Relaxed structures from a DFT study of an O vacancy holding one H in amorphous In-Ga-Zn oxide (In:Ga:Zn = 3:2:1)

They can include metastable forms and reference structures, such as a clean host or a free molecule. Learned potentials proposed many of the starting structures, and made any amorphous part.

A periodic cell (Ga24HIn36O101Zn12, charge +1), relaxed in r2SCAN:
174
Lattice="13.0886 0 0 0 13.0886 0 0 0 13.0886" pbc="T T T"
O 8.329 9.936 0.031
O 2.828 0.681 0.068
O 5.14 2.936 0.137
O 3.088 10.854 0.209
Ga 7.612 8.263 0.342
O 3.806 5.396 0.429
O 10.633 0.416 0.463
In 12.616 7.335 0.6
O 3.277 8.184 0.674
O 0.102 1.298 0.842
O 10.786 8.328 0.82
O 11.66 5.36 1.073
In 7.18 11.534 1.12
O 8.011 4.752 1.177
O 0.501 9.212 1.24
O 5.518 10.31 1.177
Ga 1.835 1.562 1.348
Ga 8.388 2.875 1.381
O 10.196 3.13 1.416
Zn 4.716 6.889 1.437
O 5.67 0.129 1.502
In 3.736 12.31 1.548
Zn 11.563 1.858 1.786
In 4.255 3.841 1.787
In 0.674 4.715 1.758
O 10.966 10.883 1.795
O 2.175 3.304 1.87
O 7.837 7.606 2.092
Zn 2.155 8.449 2.236
Zn 10.211 12.56 2.278
O 0.804 6.7 2.425
O 5.514 5.426 2.503
Ga 7.291 5.852 2.532
O 2.633 0.628 2.711
In 9.856 8.178 2.721
O 8.394 12.008 2.678
In 12.639 10.189 2.831
In 10.571 4.518 2.877
O 7.731 2.315 2.987
O 12.481 3.594 3.026
Zn 5.007 9.644 2.954
Zn 6.055 1.311 3.08
O 4.091 7.954 3.175
O 11.364 0.667 3.295
O 3.786 11.154 3.329
O 4.652 2.696 3.595
O 10.205 6.336 3.614
O 1.269 9.11 3.84
O 0.57 11.767 3.755
O 11.278 9.11 3.971
Ga 12.863 0.241 4.183
O 6.342 10.473 4.156
O 7.465 5.338 4.291
Ga 7.765 12.089 4.416
In 0.742 7.077 4.473
O 6.103 13.058 4.485
In 3.023 1.55 4.562
O 0.853 1.703 4.703
Ga 0.113 3.423 4.686
O 9.815 3.646 4.723
Ga 8.516 2.281 4.809
O 1.156 4.927 4.833
O 8.767 8.301 4.758
In 2.204 10.793 4.772
In 5.784 4.159 4.862
O 4.003 5.312 4.895
Ga 4.026 7.205 4.855
Ga 4.896 11.686 4.942
O 8.902 0.437 4.97
In 8.973 6.251 5.383
In 6.988 9.056 5.496
O 3.274 12.744 5.459
O 6.82 2.492 5.569
O 5.596 7.473 5.741
In 10.236 9.61 5.671
O 2.438 7.404 5.777
O 4.06 10.214 5.828
O 8.501 10.934 5.754
Ga 2.647 4.667 5.94
O 12.308 0.035 5.977
O 12.798 7.537 6.157
O 2.746 2.836 6.282
O 12.322 3.28 6.291
In 10.279 0.21 6.516
Zn 6.023 1.024 6.552
O 10.477 5.588 6.635
O 1.057 10.465 6.579
Ga 10.556 3.736 6.654
O 9.466 2.253 6.82
O 11.117 11.009 6.91
O 5.781 4.63 7.019
O 5.969 12.177 6.954
In 0.214 1.624 7.167
Ga 6.069 6.44 7.228
O 7.856 6.792 7.163
In 1.289 8.523 7.221
Ga 12.868 11.654 7.179
Ga 11.556 6.937 7.373
O 10.265 8.321 7.408
Zn 3.051 12.57 7.403
O 6.766 9.463 7.535
Zn 5.017 10.339 7.507
O 2.394 5.141 7.696
O 4.189 1.041 7.833
In 7.789 11.395 7.802
O 1.155 12.907 7.816
O 9.171 12.936 8.247
H 12.334 5.715 8.307
O 11.637 1.065 8.367
O 6.647 1.733 8.442
Zn 0.604 4.812 8.446
Ga 6.164 3.579 8.524
In 2.991 2.595 8.634
In 8.275 8.215 8.643
O 12.636 8.224 8.661
In 8.719 1.977 8.784
O 0.823 2.918 8.767
O 10.591 3.799 8.813
O 5.296 6.979 8.792
O 3.872 11.27 8.77
O 2.573 8.43 8.869
In 11.105 9.706 8.936
In 3.282 6.403 9.055
O 9.079 10.183 9.071
O 12.35 11.422 9.106
O 7.87 3.962 9.173
In 5.337 0.033 9.289
O 4.591 3.758 9.485
O 6.797 11.754 9.648
Ga 9.37 4.877 9.696
O 9.521 6.717 9.697
In 10.724 12.706 9.781
Ga 3.184 9.93 9.879
O 2.426 0.902 10.013
In 11.777 2.439 9.992
In 0.937 12.559 9.964
O 1.302 5.753 10.101
In 13.051 7.313 10.428
O 9.816 1.445 10.511
O 7.415 8.657 10.544
O 1.735 10.767 10.633
In 5.767 7.442 10.902
O 12.497 0.572 10.98
O 3.924 6.315 11.011
O 10.924 9.022 11.039
In 7.972 10.744 11.018
O 4.939 0.981 11.106
O 4.357 9.234 11.135
Ga 10.004 7.458 11.362
O 9.877 11.691 11.417
O 2.763 3.275 11.481
Zn 1.111 4.211 11.463
O 6.487 5.403 11.506
Ga 3.197 1.469 11.564
O 12.355 3.611 11.585
O 9.539 4.563 11.612
In 4.642 4.334 11.682
O 11.59 6.487 11.704
O 0.956 8.151 11.999
Zn 9.162 0.587 12.25
O 7.42 12.5 12.387
Ga 11.223 4.756 12.46
Ga 8.012 5.247 12.463
In 2.531 6.733 12.466
O 8.659 7.014 12.528
In 1.24 10.211 12.61
O 12.637 11.406 12.593
Ga 12.295 0.112 12.788
In 6.141 1.142 12.767
O 7.982 2.062 12.923
In 10.734 10.306 12.885
O 0.903 5.556 12.953
Ga 4.408 9.503 12.992
O 5.835 7.913 13.064

A periodic cell (Ga24HIn36O101Zn12, charge +1), relaxed in HSE06:
174
Lattice="13.0886 0 0 0 13.0886 0 0 0 13.0886" pbc="T T T"
O 8.317 9.932 0.036
O 2.826 0.686 0.07
O 5.138 2.933 0.118
O 3.065 10.847 0.22
Ga 7.609 8.26 0.346
O 3.805 5.391 0.415
O 10.629 0.41 0.471
In 12.618 7.338 0.604
O 3.272 8.18 0.664
O 10.796 8.326 0.847
O 0.101 1.273 0.852
O 11.672 5.362 1.073
In 7.165 11.534 1.12
O 8.012 4.748 1.176
O 0.489 9.209 1.232
O 5.513 10.311 1.158
Ga 1.831 1.569 1.345
Ga 8.393 2.878 1.384
Zn 4.72 6.886 1.421
O 5.649 0.125 1.494
O 10.197 3.126 1.452
In 3.713 12.323 1.529
Zn 11.555 1.834 1.787
O 2.179 3.316 1.839
In 4.266 3.841 1.765
In 0.685 4.727 1.758
O 10.99 10.899 1.78
O 7.844 7.597 2.09
Zn 2.145 8.455 2.224
Zn 10.2 12.547 2.291
O 0.803 6.7 2.435
O 5.524 5.424 2.466
Ga 7.296 5.843 2.536
O 2.64 0.643 2.703
In 9.854 8.15 2.727
O 8.372 11.988 2.68
In 12.629 10.185 2.831
In 10.596 4.511 2.89
Zn 5.001 9.648 2.929
O 7.733 2.291 2.977
O 12.504 3.631 3.047
Zn 6.046 1.304 3.082
O 4.1 7.958 3.161
O 11.368 0.654 3.307
O 3.75 11.151 3.303
O 4.66 2.711 3.575
O 10.145 6.308 3.605
O 1.248 9.123 3.821
O 0.534 11.762 3.795
O 11.241 9.128 3.959
Ga 12.866 0.261 4.209
O 6.319 10.468 4.156
O 7.449 5.334 4.299
Ga 7.74 12.07 4.417
In 0.788 7.079 4.477
O 6.079 13.04 4.503
In 3.028 1.566 4.554
O 0.874 1.718 4.69
Ga 0.15 3.435 4.699
O 9.818 3.611 4.711
Ga 8.51 2.261 4.782
O 1.199 4.932 4.833
Ga 4.053 7.23 4.848
O 8.758 8.297 4.775
In 2.173 10.787 4.776
In 5.782 4.149 4.878
O 4.045 5.347 4.904
Ga 4.836 11.691 4.862
O 8.879 0.421 4.965
In 8.945 6.259 5.392
O 3.258 12.764 5.443
In 6.995 9.081 5.505
O 6.825 2.485 5.556
O 2.462 7.497 5.731
In 10.225 9.612 5.671
O 5.604 7.51 5.758
O 4.044 10.271 5.825
O 8.481 10.924 5.754
Ga 2.693 4.678 5.933
O 12.303 0.098 6.007
O 2.875 2.87 6.247
O 12.836 7.497 6.164
O 12.337 3.29 6.29
In 10.257 0.161 6.483
Zn 6.038 1.025 6.565
Ga 10.558 3.721 6.596
O 10.46 5.575 6.616
O 1.027 10.449 6.576
O 9.505 2.225 6.822
O 11.095 11.073 6.824
O 5.815 4.643 7.023
O 6.022 12.219 7.064
In 0.168 1.63 7.232
Ga 6.072 6.456 7.232
O 7.859 6.808 7.178
In 1.292 8.515 7.225
Ga 12.851 11.658 7.166
Ga 11.562 6.916 7.353
O 10.308 8.329 7.399
Zn 3.041 12.564 7.399
O 6.78 9.477 7.536
Zn 5.04 10.39 7.486
O 2.375 5.299 7.623
In 7.815 11.388 7.834
O 1.134 12.894 7.824
O 4.194 1.009 7.859
O 9.193 12.934 8.24
H 12.313 5.703 8.314
O 6.658 1.749 8.446
Zn 0.64 4.821 8.4
O 11.655 1.087 8.457
Ga 6.172 3.589 8.53
In 3.027 2.544 8.645
O 0.943 2.94 8.681
In 8.271 8.221 8.651
O 12.645 8.209 8.683
In 8.726 1.983 8.762
O 10.581 3.791 8.846
O 5.299 6.973 8.8
O 3.877 11.262 8.772
O 2.565 8.437 8.868
In 11.117 9.667 8.973
In 3.286 6.424 9.055
O 9.105 10.16 9.067
O 12.307 11.406 9.079
O 7.874 3.959 9.183
In 5.38 0.007 9.277
O 4.59 3.747 9.475
Ga 9.367 4.881 9.701
O 9.511 6.72 9.702
O 6.839 11.746 9.686
In 10.706 12.692 9.786
Ga 3.173 9.94 9.876
O 2.39 0.892 10.034
In 0.906 12.558 9.961
In 11.675 2.424 10.077
O 1.307 5.729 10.089
In 13.075 7.276 10.426
O 9.769 1.423 10.512
O 7.403 8.657 10.536
O 1.722 10.777 10.631
In 5.761 7.444 10.905
O 12.47 0.544 11.004
O 3.915 6.318 11.007
In 7.984 10.725 11.04
O 4.94 0.94 11.102
O 10.893 9.024 11.062
O 4.34 9.236 11.136
Ga 10 7.448 11.362
O 9.876 11.674 11.42
O 2.778 3.259 11.485
Zn 1.125 4.199 11.456
O 6.478 5.407 11.518
Ga 3.204 1.45 11.559
O 12.354 3.614 11.59
O 9.546 4.582 11.623
In 4.636 4.336 11.676
O 11.597 6.498 11.7
O 0.954 8.139 11.993
Zn 9.146 0.573 12.267
O 7.418 12.498 12.41
Ga 11.236 4.777 12.46
Ga 8.007 5.253 12.467
In 2.533 6.729 12.467
O 8.655 7.017 12.527
In 1.231 10.2 12.599
O 12.633 11.383 12.596
Ga 12.289 0.083 12.807
In 6.135 1.138 12.762
O 7.97 2.051 12.943
In 10.736 10.296 12.894
O 0.909 5.558 12.953
Ga 4.392 9.507 12.985
O 5.837 7.918 13.056

A periodic cell (Ga24HIn36O101Zn12, net moment 1 μB), relaxed in r2SCAN:
174
Lattice="13.0886 0 0 0 13.0886 0 0 0 13.0886" pbc="T T T"
O 2.752 0.614 0.118
O 5.122 2.905 0.075
O 8.275 9.938 0.063
O 3.015 10.788 0.198
O 3.784 5.348 0.321
Ga 7.552 8.276 0.381
O 10.584 0.344 0.471
In 12.577 7.303 0.564
O 3.196 8.097 0.608
O 10.741 8.301 0.836
O 0.067 1.149 0.944
O 11.598 5.422 1.091
In 7.127 11.521 1.104
O 7.968 4.723 1.193
O 0.457 9.169 1.236
O 5.427 10.327 1.214
Ga 8.415 2.855 1.272
O 10.228 3.148 1.285
O 5.675 0.111 1.415
Zn 4.649 6.85 1.374
Ga 1.792 1.477 1.468
In 3.773 12.219 1.504
In 4.247 3.798 1.726
Zn 11.52 1.827 1.783
O 2.184 3.265 1.821
In 0.712 4.737 1.881
O 10.906 10.818 1.868
O 7.761 7.625 2.132
Zn 2.115 8.393 2.206
Zn 10.149 12.515 2.288
O 5.464 5.411 2.46
Ga 7.251 5.851 2.528
O 0.785 6.738 2.472
O 2.832 0.575 2.669
In 9.826 8.196 2.727
O 8.357 11.899 2.674
O 7.75 2.167 2.822
In 10.592 4.546 2.783
In 12.624 10.133 2.848
Zn 5.997 1.264 2.997
Zn 4.962 9.641 3.03
O 12.475 3.684 3.075
O 4.091 7.908 3.143
O 11.212 0.668 3.318
O 3.794 11.172 3.358
O 10.004 6.298 3.534
O 4.659 2.679 3.572
O 0.512 11.778 3.68
O 1.312 9.132 3.839
O 0.87 1.691 3.996
O 11.313 8.996 4.005
Ga 12.803 0.267 4.082
O 6.307 10.449 4.225
O 7.402 5.313 4.282
Ga 7.722 11.988 4.4
O 6.097 13.034 4.412
In 2.978 1.527 4.493
O 9.812 3.511 4.498
In 0.714 7.147 4.512
Ga 8.52 2.17 4.576
Ga 0.334 3.347 4.656
In 2.19 10.896 4.711
In 5.757 4.118 4.845
Ga 4.056 7.109 4.8
O 8.785 8.321 4.804
O 1.106 5.041 4.855
O 3.967 5.218 4.939
O 8.827 0.367 4.971
Ga 4.902 11.724 5.092
In 8.895 6.266 5.342
O 6.921 2.515 5.443
O 3.254 12.799 5.512
In 6.987 9.049 5.563
O 5.606 7.42 5.726
In 10.286 9.584 5.72
O 2.507 7.333 5.777
O 3.995 10.236 5.841
O 8.456 10.858 5.778
O 12.466 0.251 5.931
O 2.141 2.827 5.971
Ga 2.551 4.682 5.999
O 12.373 3.208 6.162
Ga 10.601 3.648 6.242
O 12.836 7.664 6.223
In 10.341 0.21 6.413
Zn 6.331 1.006 6.404
O 10.488 5.488 6.424
O 1.026 10.517 6.487
O 11.138 11.25 6.539
O 9.569 2.244 6.745
O 5.935 12.289 6.894
O 5.842 4.577 6.995
O 7.881 6.852 7.143
In 1.583 8.67 7.129
Ga 12.857 11.717 7.094
Ga 6.103 6.382 7.213
Ga 11.592 6.763 7.196
In 0.258 1.709 7.294
O 10.495 8.274 7.485
Zn 3.033 12.775 7.468
O 6.674 9.484 7.586
Zn 4.768 10.015 7.591
O 2.594 4.939 7.835
In 7.737 11.407 7.776
O 1.107 12.89 7.869
O 4.003 1.318 7.961
O 9.173 12.947 8.135
O 6.712 1.721 8.322
H 12.248 5.767 8.323
O 11.661 1.035 8.408
Ga 6.182 3.536 8.515
O 3.314 8.911 8.488
Zn 0.738 4.962 8.612
O 1.208 7.34 8.642
In 8.825 2.03 8.709
In 8.2 8.225 8.7
O 5.373 6.921 8.783
O 3.961 11.524 8.795
O 0.735 3.008 8.888
In 3.252 6.697 8.911
O 10.586 3.771 8.986
O 9.117 10.141 8.977
O 12.247 11.305 8.992
In 2.907 2.727 9.076
In 5.349 0.125 9.164
O 7.875 3.948 9.16
In 11.122 9.519 9.164
O 4.736 3.706 9.609
O 6.855 11.865 9.62
In 10.648 12.654 9.7
Ga 9.348 4.855 9.767
O 9.388 6.709 9.765
Ga 3.331 10.171 9.915
In 0.829 12.474 9.967
O 2.251 0.846 10.141
In 11.761 2.401 10.075
In 13.008 7.249 10.31
O 1.152 5.534 10.425
O 9.779 1.38 10.481
O 7.349 8.716 10.567
O 1.699 10.684 10.578
O 3.845 6.394 10.885
In 5.715 7.466 10.902
O 12.416 0.474 11.004
In 7.933 10.766 11.001
O 4.88 0.885 11.084
O 10.732 9.009 11.188
O 4.407 9.334 11.159
O 2.744 3.185 11.357
Ga 9.959 7.368 11.44
O 9.85 11.652 11.381
O 6.436 5.464 11.532
Ga 3.159 1.343 11.628
In 4.629 4.346 11.639
Zn 1.015 4.042 11.664
O 9.467 4.568 11.682
O 11.547 6.407 11.691
O 12.271 3.418 11.821
O 0.85 8.091 11.964
Zn 9.157 0.545 12.201
In 2.421 6.64 12.349
O 7.413 12.476 12.372
Ga 11.157 4.678 12.54
Ga 7.941 5.261 12.494
O 8.583 7.015 12.59
In 1.185 10.127 12.577
O 12.579 11.324 12.601
In 6.144 1.127 12.683
Ga 12.259 0.038 12.813
O 7.978 2.062 12.816
In 10.647 10.293 12.948
Ga 4.355 9.454 13.022
O 0.872 5.496 13.083
O 5.779 7.927 13.078

A periodic cell (Ga24HIn36O101Zn12, net moment 1 μB), relaxed in HSE06:
174
Lattice="13.0886 0 0 0 13.0886 0 0 0 13.0886" pbc="T T T"
O 2.755 0.612 0.128
O 5.119 2.909 0.06
O 8.263 9.942 0.063
O 2.991 10.78 0.223
O 3.784 5.344 0.304
Ga 7.548 8.284 0.385
O 10.58 0.339 0.469
In 12.582 7.307 0.574
O 3.197 8.094 0.599
O 10.749 8.299 0.859
O 0.066 1.123 0.952
O 11.615 5.426 1.106
In 7.112 11.524 1.093
O 7.963 4.723 1.186
O 0.447 9.176 1.231
O 5.419 10.338 1.203
Ga 8.428 2.87 1.27
O 10.239 3.153 1.32
O 5.659 0.11 1.4
Zn 4.656 6.856 1.362
Ga 1.788 1.483 1.464
In 3.76 12.225 1.505
In 4.259 3.805 1.71
Zn 11.497 1.782 1.769
O 2.194 3.269 1.812
O 10.953 10.851 1.822
In 0.735 4.749 1.884
O 7.772 7.618 2.127
Zn 2.111 8.412 2.188
Zn 10.136 12.496 2.292
O 5.481 5.416 2.418
Ga 7.264 5.843 2.534
O 0.802 6.747 2.46
O 2.822 0.582 2.663
In 9.827 8.143 2.729
O 8.335 11.886 2.664
O 7.748 2.167 2.806
In 10.652 4.531 2.812
In 12.617 10.138 2.844
Zn 5.994 1.264 2.985
Zn 4.96 9.672 3.028
O 12.538 3.73 3.125
O 4.113 7.93 3.134
O 11.204 0.648 3.325
O 3.781 11.191 3.359
O 9.949 6.253 3.525
O 4.673 2.696 3.553
O 0.476 11.769 3.732
O 1.306 9.152 3.821
O 0.864 1.672 4.033
O 11.269 9.022 3.974
Ga 12.786 0.273 4.116
O 6.305 10.45 4.239
O 7.388 5.315 4.292
Ga 7.698 11.974 4.39
O 6.086 13.034 4.404
In 2.985 1.531 4.471
Ga 8.51 2.164 4.542
O 9.826 3.474 4.487
In 0.767 7.163 4.496
Ga 0.428 3.36 4.698
In 2.182 10.903 4.711
Ga 4.092 7.154 4.794
O 8.784 8.296 4.829
In 5.761 4.112 4.855
O 1.136 5.094 4.859
O 4.022 5.272 4.926
O 8.796 0.367 4.959
Ga 4.889 11.743 5.098
O 6.934 2.519 5.439
In 8.881 6.253 5.362
O 3.253 12.822 5.512
In 7.002 9.059 5.562
O 5.627 7.447 5.744
In 10.284 9.566 5.716
O 2.537 7.397 5.75
O 3.983 10.265 5.835
O 8.464 10.859 5.767
O 2.21 2.914 5.854
O 12.413 0.264 5.968
Ga 2.601 4.75 5.971
O 12.412 3.22 6.174
Ga 10.63 3.627 6.2
O 12.866 7.648 6.194
In 10.297 0.162 6.374
Zn 6.354 1.002 6.404
O 10.497 5.471 6.399
O 1.029 10.52 6.495
O 11.14 11.236 6.499
O 9.632 2.221 6.763
O 5.958 12.281 6.884
O 5.853 4.578 7.004
In 1.575 8.672 7.125
Ga 12.842 11.703 7.095
Ga 6.1 6.385 7.223
Ga 11.619 6.749 7.161
O 7.884 6.836 7.171
In 0.171 1.696 7.355
O 10.546 8.267 7.462
Zn 3.013 12.774 7.474
O 6.68 9.487 7.574
Zn 4.767 10.028 7.58
O 2.614 5.059 7.784
In 7.741 11.392 7.771
O 1.077 12.888 7.879
O 4.015 1.289 7.984
O 9.186 12.925 8.119
O 6.724 1.717 8.318
H 12.271 5.764 8.294
O 11.659 1.053 8.514
Ga 6.185 3.528 8.519
O 3.316 8.931 8.477
Zn 0.792 4.941 8.58
In 8.834 2.028 8.692
O 1.204 7.418 8.685
In 8.163 8.218 8.715
O 0.854 2.997 8.819
O 5.372 6.933 8.79
O 3.971 11.527 8.799
In 3.249 6.748 8.908
O 9.113 10.104 8.956
O 12.211 11.291 8.983
In 2.93 2.662 9.111
O 10.58 3.761 9.053
In 5.362 0.109 9.17
O 7.877 3.929 9.166
In 11.11 9.492 9.162
O 4.735 3.683 9.611
O 6.872 11.859 9.61
In 10.625 12.632 9.701
Ga 9.332 4.851 9.788
O 9.361 6.705 9.776
Ga 3.32 10.181 9.909
In 0.796 12.474 9.971
O 2.244 0.808 10.167
In 11.66 2.37 10.179
In 13.005 7.231 10.321
O 1.118 5.52 10.401
O 9.727 1.345 10.479
O 7.314 8.729 10.561
O 1.695 10.701 10.582
O 3.821 6.404 10.876
In 5.694 7.471 10.911
O 12.399 0.455 11.036
In 7.92 10.76 11.005
O 4.886 0.872 11.087
O 10.709 9.005 11.187
O 4.383 9.341 11.163
O 2.746 3.16 11.358
Ga 9.951 7.364 11.436
O 9.831 11.634 11.374
O 6.419 5.474 11.539
Ga 3.165 1.32 11.637
Zn 1.015 4.042 11.65
In 4.62 4.344 11.63
O 9.46 4.585 11.706
O 11.539 6.416 11.705
O 12.26 3.425 11.843
O 0.844 8.077 11.973
Zn 9.135 0.517 12.212
In 2.421 6.64 12.356
O 7.392 12.466 12.368
Ga 7.926 5.28 12.5
Ga 11.159 4.7 12.555
O 8.573 7.028 12.585
In 1.179 10.117 12.569
O 12.575 11.297 12.576
In 6.141 1.133 12.684
Ga 12.257 -0.001 12.834
O 7.975 2.041 12.843
In 10.646 10.273 12.941
Ga 4.341 9.463 13.021
O 0.882 5.488 13.08
O 5.779 7.942 13.073

A periodic cell (Ga24HIn36O101Zn12, charge -1), relaxed in r2SCAN:
174
Lattice="13.0886 0 0 0 13.0886 0 0 0 13.0886" pbc="T T T"
O 0.867 5.519 0.005
O 2.744 0.628 0.097
O 5.121 2.902 0.071
O 8.251 9.937 0.1
O 3.003 10.785 0.196
O 3.764 5.346 0.303
Ga 7.541 8.271 0.407
O 10.576 0.344 0.499
In 12.571 7.309 0.538
O 3.185 8.086 0.596
O 10.748 8.307 0.891
O 0.058 1.134 0.958
O 11.598 5.408 1.091
In 7.107 11.519 1.097
O 7.958 4.705 1.199
O 0.454 9.161 1.24
O 5.403 10.326 1.22
Ga 8.402 2.836 1.28
O 10.207 3.11 1.334
O 5.656 0.109 1.413
Zn 4.632 6.841 1.351
Ga 1.785 1.477 1.458
In 3.763 12.207 1.501
In 4.233 3.797 1.715
Zn 11.514 1.807 1.802
O 2.173 3.266 1.813
In 0.696 4.74 1.875
O 10.904 10.833 1.908
O 7.736 7.614 2.152
Zn 2.102 8.366 2.203
Zn 10.134 12.525 2.317
O 5.45 5.406 2.446
Ga 7.239 5.837 2.53
O 0.787 6.729 2.5
O 2.831 0.57 2.653
O 8.335 11.91 2.668
O 7.715 2.166 2.83
In 10.586 4.538 2.776
In 9.815 8.19 2.751
In 12.622 10.116 2.864
Zn 5.975 1.252 2.996
Zn 4.949 9.633 3.034
O 12.478 3.699 3.093
O 4.09 7.897 3.135
O 11.212 0.66 3.354
O 3.785 11.167 3.367
O 9.98 6.282 3.526
O 4.645 2.673 3.569
O 0.516 11.767 3.694
O 1.313 9.124 3.845
O 0.874 1.69 3.971
O 11.318 8.975 4.021
Ga 12.814 0.26 4.097
O 6.301 10.444 4.221
O 7.387 5.303 4.285
Ga 7.712 11.983 4.4
O 6.085 13.029 4.416
In 2.974 1.509 4.484
O 9.796 3.5 4.485
In 0.703 7.141 4.535
Ga 8.504 2.164 4.575
Ga 0.346 3.341 4.66
In 2.188 10.879 4.728
In 5.751 4.101 4.848
Ga 4.058 7.094 4.79
O 8.774 8.321 4.784
O 1.105 5.037 4.903
O 3.966 5.204 4.94
O 8.818 0.364 4.957
Ga 4.9 11.716 5.098
In 8.89 6.265 5.337
O 6.911 2.503 5.456
O 3.257 12.792 5.517
In 6.987 9.049 5.561
O 5.608 7.413 5.721
In 10.293 9.568 5.739
O 2.516 7.332 5.763
O 8.46 10.854 5.768
O 12.487 0.273 5.945
O 4.007 10.229 5.855
O 2.138 2.804 5.963
Ga 2.563 4.655 6.015
O 12.367 3.19 6.148
Ga 10.602 3.643 6.215
O 12.813 7.685 6.237
In 10.353 0.207 6.375
Zn 6.318 0.998 6.422
O 10.486 5.475 6.398
O 1.039 10.509 6.513
O 11.166 11.269 6.458
O 9.579 2.237 6.729
O 5.953 12.271 6.898
O 5.849 4.569 6.997
O 7.894 6.841 7.135
In 1.594 8.652 7.136
Ga 12.859 11.717 7.103
Ga 6.127 6.375 7.203
Ga 11.562 6.765 7.203
In 0.261 1.729 7.318
O 10.412 8.241 7.446
Zn 3.046 12.79 7.48
O 6.703 9.479 7.586
Zn 4.79 10.021 7.608
In 7.774 11.397 7.777
O 2.684 4.849 7.855
O 1.123 12.9 7.86
O 4.04 1.323 7.955
O 9.192 12.957 8.103
O 6.736 1.713 8.329
H 12.232 5.76 8.292
O 11.68 1.047 8.431
Ga 6.197 3.526 8.517
O 1.321 7.182 8.528
O 3.315 8.928 8.505
Zn 0.789 5.037 8.628
In 8.854 2.037 8.699
In 8.302 8.242 8.664
O 5.407 6.922 8.772
O 3.984 11.536 8.805
O 0.742 3.063 8.885
In 3.324 6.675 8.881
In 2.924 2.757 9.041
O 10.574 3.759 8.992
O 9.217 10.168 8.965
O 12.239 11.334 8.979
In 5.382 0.115 9.173
O 7.882 3.949 9.156
In 11.248 9.416 9.251
O 4.765 3.69 9.624
O 6.899 11.854 9.622
In 10.636 12.629 9.68
Ga 9.349 4.855 9.773
O 9.386 6.701 9.782
Ga 3.335 10.189 9.924
In 0.816 12.497 9.953
O 2.242 0.877 10.112
In 11.756 2.399 10.092
In 13.007 7.401 10.204
O 9.782 1.373 10.473
O 1.105 5.623 10.465
O 7.374 8.713 10.519
O 1.706 10.72 10.583
O 3.872 6.397 10.873
In 5.746 7.476 10.892
O 12.424 0.483 11.028
In 8.004 10.73 10.989
O 4.869 0.882 11.078
O 4.415 9.344 11.16
O 2.738 3.213 11.341
O 10.449 9.112 11.26
O 9.843 11.732 11.422
O 6.446 5.463 11.535
Ga 9.928 7.393 11.457
Ga 3.146 1.365 11.605
Zn 1.01 4.08 11.638
In 4.635 4.355 11.639
O 9.475 4.57 11.687
O 11.539 6.482 11.72
O 12.273 3.449 11.812
O 0.862 8.12 11.941
Zn 9.153 0.526 12.196
In 2.399 6.649 12.295
O 7.384 12.459 12.364
Ga 11.183 4.748 12.499
Ga 7.945 5.252 12.504
O 8.566 7.005 12.62
In 1.172 10.133 12.576
O 12.556 11.311 12.62
In 6.136 1.116 12.676
Ga 12.241 0.027 12.823
O 7.974 2.044 12.821
Ga 4.343 9.446 13.021
In 10.613 10.302 13
O 5.774 7.929 13.07
